Relaxed surfaces of MgNi3S4 (R-3m)

Miller indices refer to the conventional cell with roughly a = 3.5 Å, c = 32.7 Å. A slab's termination, or an adsorbate's site, needn't be the most stable one. Unless it was free, the lattice is the bulk crystal's, which may come from another functional.

A (10-14) slab (8 Mg, 24 Ni and 32 S atoms), relaxed in r2SCAN with the first 24 atoms held:
64
Lattice="3.521 0 0 0 23.7511 0 0 0 25.3608" pbc="T T F"
Ni 1.76 6.543 10.946
Ni 1.76 18.419 10.946
S 0 8.171 11.434
S 0 20.046 11.434
S 1.76 11.012 11.481
S 1.76 22.888 11.481
Ni 0 0.764 11.969
Ni 0 12.64 11.969
S 1.76 2.357 12.471
S 1.76 14.233 12.471
Mg 0 4.176 12.89
Ni 0 10.113 12.89
Mg 0 16.051 12.89
Ni 0 21.989 12.89
S 1.76 5.994 13.309
S 1.76 17.87 13.309
Ni 0 7.587 13.811
Ni 0 19.463 13.811
S 0 0.181 14.346
S 1.76 9.215 14.299
S 0 12.056 14.346
S 1.76 21.09 14.299
Ni 1.76 1.808 14.834
Ni 1.76 13.684 14.834
S 1.76 3.386 6.868
S 1.76 15.261 6.868
Mg 0 1.878 6.991
Mg 0 13.754 6.991
S 0 11.31 7.621
S 0 23.186 7.621
S 1.76 7.971 8.161
Ni 0 9.273 8.249
S 1.76 19.846 8.161
Ni 0 21.148 8.249
Ni 1.76 0.324 8.735
Ni 1.76 12.2 8.735
Ni 0 7.096 9.165
Ni 0 18.971 9.165
Mg 1.76 3.428 9.274
Mg 1.76 15.303 9.274
S 0 1.42 9.717
S 0 13.295 9.717
S 0 5.092 10.181
Ni 1.76 9.131 10.202
S 0 16.968 10.181
Ni 1.76 21.006 10.202
S 0 3.435 15.304
S 0 15.311 15.304
Ni 1.76 11.107 15.732
Ni 1.76 22.982 15.732
Mg 1.76 5.121 16.193
S 0 7.08 16.185
Mg 1.76 16.997 16.193
S 0 18.956 16.185
Ni 1.76 8.588 16.541
Ni 1.76 20.463 16.541
S 1.76 1.132 17.14
S 0 10.006 17.134
S 1.76 13.008 17.14
S 0 21.882 17.134
Ni 0 2.504 17.512
Ni 0 14.379 17.512
S 1.76 3.744 18.264
S 1.76 15.619 18.264

A (10-17) slab (10 Mg, 30 Ni and 40 S atoms), relaxed in r2SCAN with the first 22 atoms held:
80
Lattice="3.521 0 0 0 26.4666 0 0 0 27.1751" pbc="T T F"
S 0 10.143 11.301
S 1.76 23.376 11.301
Ni 0 12.355 12.302
Ni 1.76 25.588 12.302
S 1.76 1.333 13.303
S 0 14.566 13.303
Ni 0 3.028 13.427
Ni 1.76 16.261 13.427
S 1.76 4.692 13.572
Mg 0 6.558 13.588
S 1.76 8.424 13.603
S 0 17.925 13.572
Mg 1.76 19.791 13.588
S 0 21.657 13.603
Ni 0 10.088 13.748
Ni 1.76 23.321 13.748
S 1.76 11.782 13.872
S 0 25.016 13.872
Ni 0 0.761 14.873
Ni 1.76 13.994 14.873
S 0 2.973 15.874
S 1.76 16.206 15.874
Ni 1.76 22.569 8.048
S 1.76 24.723 8.119
S 0 11.417 8.158
S 1.76 1.465 8.34
S 0 14.587 8.344
S 0 18.282 8.348
S 1.76 5.204 8.392
Ni 1.76 12.973 8.439
Ni 0 26.313 8.422
Mg 0 3.359 8.501
Mg 1.76 16.408 8.508
Ni 1.76 19.889 8.703
S 0 21.575 8.746
Ni 0 6.933 8.763
S 1.76 8.45 8.79
Ni 1.76 10.685 9.663
Ni 0 24.078 9.792
Ni 1.76 1.424 10.813
S 1.76 12.933 10.761
Ni 0 14.594 10.814
S 0 26.206 10.76
Mg 0 18.111 10.931
S 0 3.052 11.002
Mg 1.76 4.944 10.951
S 1.76 16.274 11.012
S 1.76 19.983 11.035
S 0 6.764 11.091
Ni 1.76 8.457 11.184
Ni 0 21.672 11.181
Ni 1.76 4.658 15.991
Ni 0 17.91 15.994
S 0 6.352 16.084
S 1.76 19.598 16.14
Mg 1.76 8.171 16.224
S 0 10.063 16.173
Mg 0 21.471 16.244
S 1.76 23.308 16.164
S 1.76 0.182 16.414
Ni 1.76 11.692 16.362
S 0 13.376 16.415
Ni 0 24.988 16.361
Ni 0 15.504 17.384
Ni 1.76 2.43 17.512
S 1.76 4.665 18.386
Ni 0 6.182 18.413
S 0 18.006 18.43
Ni 1.76 19.692 18.473
Ni 1.76 0.142 18.736
Mg 0 9.756 18.674
Mg 1.76 23.173 18.667
S 1.76 7.911 18.783
S 1.76 11.65 18.835
Ni 0 13.269 18.753
S 0 21.299 18.827
S 0 24.994 18.831
S 0 1.698 19.017
S 1.76 14.858 19.056
Ni 1.76 17.012 19.128

A (10-14) slab (8 Mg, 24 Ni and 32 S atoms), relaxed in r2SCAN with the first 24 atoms held:
64
Lattice="3.521 0 0 0 23.7511 0 0 0 25.7335" pbc="T T F"
S 0 11.101 11.015
S 0 22.976 11.015
Mg 1.76 1.044 11.434
Ni 1.76 6.982 11.434
Mg 1.76 12.919 11.434
Ni 1.76 18.857 11.434
S 0 2.862 11.853
S 0 14.738 11.853
Ni 1.76 4.455 12.355
Ni 1.76 16.331 12.355
S 0 6.083 12.844
S 0 17.958 12.844
S 1.76 8.924 12.89
S 1.76 20.8 12.89
Ni 0 10.552 13.379
Ni 0 22.428 13.379
S 1.76 0.269 13.88
S 1.76 12.145 13.88
Mg 0 2.088 14.299
Ni 0 8.026 14.299
Mg 0 13.963 14.299
Ni 0 19.901 14.299
S 1.76 3.906 14.718
S 1.76 15.782 14.718
S 1.76 6.871 7.3
S 1.76 18.747 7.3
Ni 0 8.453 7.818
Ni 0 20.329 7.818
S 1.76 10.098 8.067
S 1.76 21.973 8.067
Mg 0 11.832 8.602
Mg 0 23.707 8.602
Ni 0 6.071 8.678
Ni 0 17.946 8.678
S 1.76 1.805 8.933
S 1.76 13.681 8.933
Ni 0 3.311 9.581
Ni 0 15.186 9.581
S 1.76 4.975 9.944
S 1.76 16.851 9.944
S 0 7.91 10.086
S 0 19.785 10.086
Ni 1.76 9.539 10.475
Ni 1.76 21.415 10.475
Ni 0 5.468 15.259
Ni 0 17.344 15.259
S 1.76 7.097 15.648
S 1.76 18.973 15.648
S 0 10.032 15.789
S 0 21.908 15.789
Ni 1.76 11.697 16.153
Ni 1.76 23.572 16.153
S 0 1.326 16.8
S 0 13.202 16.8
Mg 1.76 3.175 17.131
Ni 1.76 8.937 17.055
Mg 1.76 15.051 17.131
Ni 1.76 20.812 17.055
S 0 4.909 17.666
S 0 16.785 17.666
Ni 1.76 6.554 17.915
Ni 1.76 18.43 17.915
S 0 8.136 18.433
S 0 20.012 18.433

A (11-26) slab (14 Mg, 42 Ni and 56 S atoms), relaxed in r2SCAN with the first 40 atoms held:
112
Lattice="6.0985 0 0 -2.0328 23.4005 0 0 0 25.734" pbc="T T F"
S 0 10.208 10.916
S 2.033 21.908 10.916
S 3.049 4.585 10.988
S -1.016 16.285 10.988
Mg 0 0 11.387
Ni 1.016 5.85 11.387
Mg 2.033 11.7 11.387
Ni 3.049 17.55 11.387
S 5.082 7.116 11.787
S 1.016 18.816 11.787
S 2.033 1.493 11.858
S 4.066 13.193 11.858
Ni 1.016 8.414 12.197
Ni 3.049 20.115 12.197
Ni 4.066 2.756 12.257
Ni 0 14.456 12.257
S 3.049 9.678 12.595
S -1.016 21.378 12.595
S 0 4.055 12.667
S 2.033 15.755 12.667
Ni 4.066 5.32 13.066
Mg 5.082 11.17 13.066
Ni 0 17.021 13.066
Mg 1.016 22.871 13.066
S 5.082 0.963 13.537
S 2.033 6.586 13.466
S 1.016 12.663 13.537
S 4.066 18.286 13.466
Ni 1.016 2.226 13.936
Ni 4.066 7.885 13.876
Ni 3.049 13.927 13.936
Ni 0 19.585 13.876
S 3.049 3.525 14.346
S 0 9.148 14.274
S -1.016 15.225 14.346
S 2.033 20.848 14.274
Ni 1.016 4.791 14.745
Mg 2.033 10.641 14.745
Ni 3.049 16.491 14.745
Mg 4.066 22.341 14.745
S 0.405 10.927 7.447
S 2.438 22.627 7.447
S 2.106 1.946 7.593
S 3.355 5.58 7.64
S 4.138 13.646 7.593
S -0.71 17.28 7.64
S -0.201 7.823 7.743
S 1.832 19.523 7.743
Mg 0.061 0.838 8.084
Mg 2.093 12.538 8.084
Ni 1.908 3.971 8.196
Ni 3.941 15.671 8.196
Ni 1.464 6.508 8.334
Ni 3.497 18.208 8.334
Ni 1.454 9.249 8.533
Ni 3.487 20.949 8.533
Ni 4.035 7.299 8.835
Ni 5.202 9.658 8.796
Ni -0.03 18.999 8.835
Ni 1.137 21.359 8.796
Ni 4.235 4.162 9.13
Ni 0.17 15.862 9.13
S 3.16 10.549 9.217
S -0.906 22.249 9.217
S 0.28 4.938 9.338
S 2.313 16.638 9.338
Mg 3.169 0.623 9.365
Mg -0.897 12.323 9.365
S 5.115 2.06 10.02
S 2.203 7.732 10.01
S 1.05 13.76 10.02
S 4.236 19.432 10.01
Ni 1.099 3.287 10.677
Ni 4.036 8.857 10.747
Ni 3.132 14.988 10.677
Ni -0.03 20.557 10.747
S 5.13 6.045 15.102
S 1.064 17.745 15.102
S 2.032 0.427 15.191
S 4.065 12.127 15.191
Ni 3.963 1.706 15.623
Ni -0.103 13.406 15.623
Ni 1.023 7.431 15.656
Ni 3.056 19.131 15.656
S -0.042 2.932 15.966
S 3.107 8.569 16.025
S 1.991 14.632 15.966
S -0.959 20.269 16.025
Ni 3.949 4.253 16.36
Ni -0.116 15.954 16.36
S 5.089 0.029 16.828
S 2.101 5.631 16.788
Mg 5.004 10.203 16.811
S 1.023 11.729 16.828
S 4.134 17.332 16.788
Mg 0.938 21.903 16.811
Ni 4.368 6.768 17.149
Ni 0.302 18.468 17.149
Ni 0.965 1.159 17.163
Ni 2.998 12.86 17.163
Ni 0.938 4.003 17.648
Ni 2.97 15.704 17.648
S 2.643 2.585 17.723
S 0.041 8.208 17.701
S 4.676 14.285 17.723
S 2.074 19.908 17.701
Mg 1.939 9.728 17.969
Mg 3.972 21.429 17.969
S 5.128 4.908 18.208
S 1.063 16.608 18.208
S 3.703 11.249 18.611
S -0.363 22.949 18.611

A (0 1 -1 14) slab (12 Mg, 36 Ni and 48 S atoms), relaxed in r2SCAN:
96
Lattice="3.521 0 0 0 36.1656 0 0 0 24.5616" pbc="T T F"
S 0 17.928 7.282
S 0 36.011 7.282
S 0 8.447 7.402
S 0 26.529 7.402
S 0 13.36 7.497
S 0 31.442 7.497
Ni 0 15.678 7.694
Ni 0 33.76 7.694
Ni 1.76 1.221 7.779
Mg 0 10.89 7.769
Ni 1.76 19.304 7.779
Mg 0 28.972 7.769
S 0 2.755 7.898
S 0 20.838 7.898
Ni 0 6.496 8.436
Ni 0 24.579 8.436
Ni 1.76 13.347 9.116
S 1.76 15.722 9.12
Ni 1.76 31.43 9.116
S 1.76 33.805 9.12
S 1.76 5.516 9.247
Mg 1.76 8.447 9.201
S 1.76 23.598 9.247
Mg 1.76 26.53 9.201
S 1.76 10.983 9.466
S 1.76 29.066 9.466
Ni 1.76 3.146 9.649
Ni 0 17.372 9.631
Ni 1.76 21.229 9.649
Ni 0 35.454 9.631
S 1.76 0.823 10.083
S 1.76 18.906 10.083
S 0 13.363 10.919
S 0 31.446 10.919
Ni 0 10.937 11.102
Ni 0 29.02 11.102
S 0 8.475 11.202
S 0 26.558 11.202
Mg 0 5.907 11.256
Mg 0 23.99 11.256
S 0 3.358 11.387
Ni 1.76 14.9 11.369
S 0 21.441 11.387
Ni 1.76 32.983 11.369
Ni 0 0.926 11.736
Ni 0 19.008 11.736
S 0 16.551 11.828
S 0 34.634 11.828
S 1.76 10.958 12.733
S 1.76 29.04 12.733
Ni 1.76 8.5 12.825
Ni 1.76 26.583 12.825
S 1.76 6.068 13.175
Ni 0 12.609 13.192
S 1.76 24.151 13.175
Ni 0 30.691 13.192
Mg 1.76 3.518 13.306
Mg 1.76 21.601 13.306
S 1.76 0.95 13.359
S 1.76 19.033 13.359
Ni 1.76 16.571 13.459
Ni 1.76 34.654 13.459
S 1.76 14.145 13.643
S 1.76 32.228 13.643
S 0 8.603 14.479
S 0 26.686 14.479
Ni 0 6.279 14.912
Ni 1.76 10.137 14.931
Ni 0 24.362 14.912
Ni 1.76 28.22 14.931
S 0 16.526 15.095
S 0 34.608 15.095
S 0 3.91 15.315
S 0 21.993 15.315
Mg 0 0.978 15.361
S 0 11.786 15.441
Ni 0 14.161 15.446
Mg 0 19.061 15.361
S 0 29.869 15.441
Ni 0 32.244 15.446
Ni 1.76 2.93 16.126
Ni 1.76 21.013 16.126
S 1.76 6.671 16.664
S 1.76 24.753 16.664
Ni 0 8.205 16.783
Mg 1.76 16.619 16.793
Ni 0 26.288 16.783
Mg 1.76 34.702 16.793
Ni 1.76 11.831 16.868
Ni 1.76 29.914 16.868
S 1.76 14.149 17.064
S 1.76 32.232 17.064
S 1.76 0.979 17.16
S 1.76 19.062 17.16
S 1.76 9.58 17.28
S 1.76 27.663 17.28

A (0 1 -1 14) slab (12 Mg, 36 Ni and 48 S atoms), relaxed in r2SCAN:
96
Lattice="3.521 0 0 0 36.1656 0 0 0 24.5616" pbc="T T F"
S 0 17.907 7.269
S 0 35.99 7.269
S 0 8.43 7.444
S 0 26.512 7.444
S 0 13.342 7.49
S 0 31.425 7.49
Ni 0 15.679 7.673
Ni 0 33.762 7.673
Ni 1.76 1.256 7.758
Mg 0 10.904 7.806
Ni 1.76 19.338 7.758
Mg 0 28.987 7.806
S 0 2.85 7.905
S 0 20.933 7.905
Ni 0 6.312 8.156
Ni 0 24.395 8.156
Ni 1.76 13.341 9.113
S 1.76 15.713 9.107
Ni 1.76 31.423 9.113
S 1.76 33.796 9.107
Mg 1.76 8.415 9.219
Mg 1.76 26.497 9.219
S 1.76 5.618 9.309
S 1.76 23.7 9.309
S 1.76 10.961 9.48
S 1.76 29.044 9.48
Ni 1.76 3.17 9.618
Ni 0 17.368 9.613
Ni 1.76 21.253 9.618
Ni 0 35.451 9.613
S 1.76 0.833 10.053
S 1.76 18.916 10.053
S 0 13.357 10.922
S 0 31.44 10.922
Ni 0 10.932 11.122
Ni 0 29.014 11.122
S 0 8.448 11.19
S 0 26.531 11.19
Mg 0 5.916 11.325
Mg 0 23.999 11.325
S 0 3.372 11.365
Ni 1.76 14.892 11.358
S 0 21.455 11.365
Ni 1.76 32.975 11.358
Ni 0 0.936 11.716
Ni 0 19.018 11.716
S 0 16.561 11.814
S 0 34.643 11.814
S 1.76 10.948 12.747
S 1.76 29.031 12.747
Ni 1.76 8.49 12.846
Ni 1.76 26.573 12.846
Mg 1.76 3.509 13.237
S 1.76 6.053 13.197
Ni 0 12.616 13.203
Mg 1.76 21.592 13.237
S 1.76 24.136 13.197
Ni 0 30.699 13.203
S 1.76 0.977 13.371
Ni 1.76 16.577 13.44
S 1.76 19.06 13.371
Ni 1.76 34.66 13.44
S 1.76 14.151 13.64
S 1.76 32.234 13.64
S 0 8.593 14.509
S 0 26.675 14.509
Ni 0 6.256 14.943
Ni 1.76 10.14 14.949
Ni 0 24.339 14.943
Ni 1.76 28.223 14.949
S 0 16.548 15.082
S 0 34.63 15.082
Mg 0 1.011 15.343
S 0 3.808 15.252
Mg 0 19.094 15.343
S 0 21.891 15.252
Ni 0 14.168 15.449
Ni 0 32.251 15.449
S 0 11.795 15.455
S 0 29.878 15.455
Ni 1.76 3.113 16.406
Ni 1.76 21.196 16.406
S 1.76 6.576 16.657
S 1.76 24.659 16.657
Ni 0 8.17 16.804
Mg 1.76 16.604 16.756
Ni 0 26.253 16.804
Mg 1.76 34.687 16.756
Ni 1.76 11.83 16.889
Ni 1.76 29.912 16.889
S 1.76 0.996 17.117
S 1.76 14.166 17.071
S 1.76 19.079 17.117
S 1.76 32.249 17.071
S 1.76 9.601 17.292
S 1.76 27.684 17.292
